Relaxed structures: InAs/In0.5Al0.5As on InAs(001)

Each layer is strained to the substrate's lattice, and an alloy is one quasirandom cell.

A superlattice of the two layers (Al12As48In36), relaxed in r2SCAN:
96
Lattice="8.6069 0 0 0 8.6069 0 0 0 35.1455" pbc="T T T"
In 4.32 4.326 0.821
In 8.588 4.326 0.774
In 4.321 8.582 0.78
In 8.589 8.584 0.771
As 2.139 4.323 2.296
As 6.467 4.306 2.336
As 2.149 8.586 2.281
As 6.458 8.603 2.32
In 2.148 2.148 3.796
In 6.459 2.147 3.84
In 2.147 6.459 3.837
In 6.459 6.458 3.849
As 0.012 2.15 5.347
As 4.292 2.151 5.341
As 0.003 6.457 5.365
As 4.3 6.455 5.357
In 0.004 0.004 6.876
In 4.3 0.004 6.873
In 0.004 4.299 6.876
In 4.3 4.299 6.874
As 2.151 0.001 8.398
As 6.456 0.002 8.392
As 2.152 4.303 8.402
As 6.455 4.302 8.396
In 2.149 2.149 9.92
In 6.458 2.149 9.918
In 2.149 6.458 9.921
In 6.458 6.458 9.919
As 0.001 2.149 11.446
As 4.303 2.141 11.433
As 4.302 6.466 11.439
As 0.002 6.459 11.452
In 4.3 4.3 12.934
In 0.004 0.004 12.979
In 4.3 0.004 12.976
In 0.004 4.3 12.969
As 2.153 0.013 14.513
As 6.454 0.004 14.498
As 2.17 4.291 14.476
As 6.437 4.3 14.46
In 2.175 2.168 16.043
In 6.434 2.168 16.004
In 2.174 6.44 15.995
In 6.434 6.439 15.991
As 8.588 2.246 17.521
As 8.606 6.36 17.481
As 4.325 2.148 17.602
As 4.305 6.458 17.562
Al 4.319 4.32 18.863
Al 8.588 4.32 18.864
Al 4.32 8.589 18.883
In 8.583 8.59 18.911
As 2.154 4.304 20.117
As 2.269 0.003 20.248
As 6.45 4.397 20.198
As 6.33 8.515 20.328
In 2.196 2.195 21.706
In 6.416 2.192 21.703
In 2.193 6.415 21.699
Al 6.418 6.418 21.667
As 8.491 6.452 23.028
As 0.001 2.149 23.157
As 4.427 6.338 23.152
As 4.307 2.258 23.283
Al 4.34 4.338 24.618
In 8.565 4.34 24.611
In 4.343 8.564 24.623
In 8.563 8.564 24.614
As 2.258 4.42 25.966
As 6.341 4.306 26.089
As 2.148 8.499 26.085
As 6.455 0.001 26.208
In 2.192 2.192 27.428
Al 6.422 2.188 27.442
Al 2.187 6.421 27.416
Al 6.422 6.422 27.431
As 0.001 6.333 28.659
As 8.5 2.268 28.778
As 4.305 6.452 28.786
As 4.419 2.154 28.903
Al 4.336 4.338 30.148
Al 8.572 4.34 30.131
Al 4.339 8.571 30.15
In 8.568 8.567 30.105
As 2.148 4.307 31.372
As 2.243 0.001 31.452
As 6.457 4.424 31.5
As 6.36 8.492 31.581
In 2.169 2.176 32.935
In 6.439 2.174 32.943
In 2.168 6.435 32.939
Al 6.439 6.438 32.972
As 8.512 6.454 34.346
As 0.003 2.153 34.43
As 4.399 6.434 34.384
As 4.302 2.169 34.47
